Relaxed structures: P63/mmc Re(0001) on R-3m PdCoO2(01-15)

3 cells of Re(0001) on 1 of PdCoO2(01-15), with [11-20] along [2-1-10]; the film is strained by +2.4% and +0.4% in the plane and −0.8% along its normal. The learned potential PET-MAD placed the film on the substrate, for up to three pairs of terminations. DFT then relaxed up to 6 Å on each side of the interface, with the rest of the substrate held and the rest of the film rigid, and the same atoms of each slab alone.

The interface (Co6O12Pd6Re18), relaxed in r2SCAN+rVV10:
42
Lattice="2.817 0 0 -1.4085 7.1764 0 0 0 38.4" pbc="T T F"
O 1.407 4.764 7.332
Co -0.001 5.932 7.551
O 1.408 7.172 7.579
Pd 1.407 3.2 8.499
Co -0.001 0.242 9.435
O 0 6.178 9.361
O 1.408 1.494 9.565
Pd -0.001 4.53 10.482
O 0 0.392 11.34
Co 1.408 1.629 11.461
O 0 2.883 11.597
Pd 1.409 5.927 12.469
O 1.409 1.78 13.353
Co 0 3.029 13.481
O 1.409 4.28 13.589
Pd 1.409 0.139 14.477
O 0 3.165 15.373
Co 1.409 4.459 15.476
O 0.001 5.712 15.621
Pd 0 1.456 16.518
O 1.411 4.601 17.301
Co 0.002 5.78 17.649
O 1.41 7.013 17.905
Pd 1.407 2.794 18.361
Re 1.406 6.415 19.847
Re -0.002 4.138 20.22
Re 1.403 1.472 20.37
Re 1.409 3.206 22.329
Re -0.002 5.634 22.292
Re -0.005 0.785 22.374
Re 1.393 1.587 24.595
Re -0.017 3.977 24.576
Re 1.392 6.351 24.609
Re -0.01 0.808 26.754
Re 1.399 3.201 26.754
Re -0.01 5.593 26.754
Re 1.397 1.595 29.003
Re -0.012 3.987 29.003
Re 1.397 6.379 29.003
Re -0.013 0.811 31.087
Re 1.395 3.203 31.087
Re -0.013 5.595 31.087

The strained slab of P63/mmc Re(0001) alone (Re18), relaxed in r2SCAN+rVV10:
18
Lattice="2.817 0 0 -1.4085 7.1764 0 0 0 24" pbc="T T F"
Re 1.424 1.64 6.568
Re 0.015 4.032 6.568
Re 1.424 6.424 6.568
Re 0.016 0.862 8.646
Re 1.425 3.254 8.646
Re 0.016 5.646 8.646
Re 1.404 1.633 10.938
Re -0.005 4.025 10.938
Re 1.404 6.417 10.938
Re 0.002 0.864 13.09
Re 1.411 3.256 13.09
Re 0.002 5.648 13.09
Re 1.409 1.65 15.339
Re 0 4.042 15.339
Re 1.409 6.434 15.339
Re -0.001 0.866 17.423
Re 1.408 3.258 17.423
Re -0.001 5.65 17.423

The interface (Co6O12Pd6Re18), relaxed in r2SCAN+rVV10:
42
Lattice="2.817 0 0 -1.4085 7.1764 0 0 0 38.4" pbc="T T F"
Pd 1.414 3.227 7.371
O -0.002 6.143 8.046
Co -0.001 0.137 8.253
O 1.407 1.421 8.308
Pd -0.001 4.577 9.257
O -0.001 0.373 10.09
Co 1.407 1.625 10.207
O -0.001 2.878 10.344
Pd 1.409 5.912 11.235
O 1.409 1.768 12.091
Co -0.001 3.014 12.229
O 1.408 4.268 12.353
Pd 1.409 0.133 13.233
O -0.02 3.16 14.111
Co 1.384 4.405 14.241
O -0.025 5.656 14.364
Pd -0.034 1.512 15.22
O 1.355 4.544 16.142
Co -0.06 5.785 16.239
O 1.348 7.032 16.317
Pd 1.36 2.921 17.295
Co 2.78 0.022 18.209
O -0.098 5.921 18.168
O 1.377 1.225 18.307
Re -0.97 5.64 20.181
Re 1.636 1.001 20.304
Re 0.383 3.338 20.257
Re 0.334 4.915 22.329
Re 0.336 0.113 22.355
Re 1.751 2.523 22.381
Re 1.736 0.895 24.637
Re 0.328 3.297 24.648
Re -1.07 5.674 24.639
Re 0.333 0.124 26.793
Re 1.742 2.517 26.793
Re 0.333 4.909 26.793
Re 1.74 0.911 29.043
Re 0.331 3.303 29.043
Re -1.077 5.695 29.043
Re 0.33 0.127 31.127
Re 1.738 2.519 31.127
Re 0.33 4.911 31.127
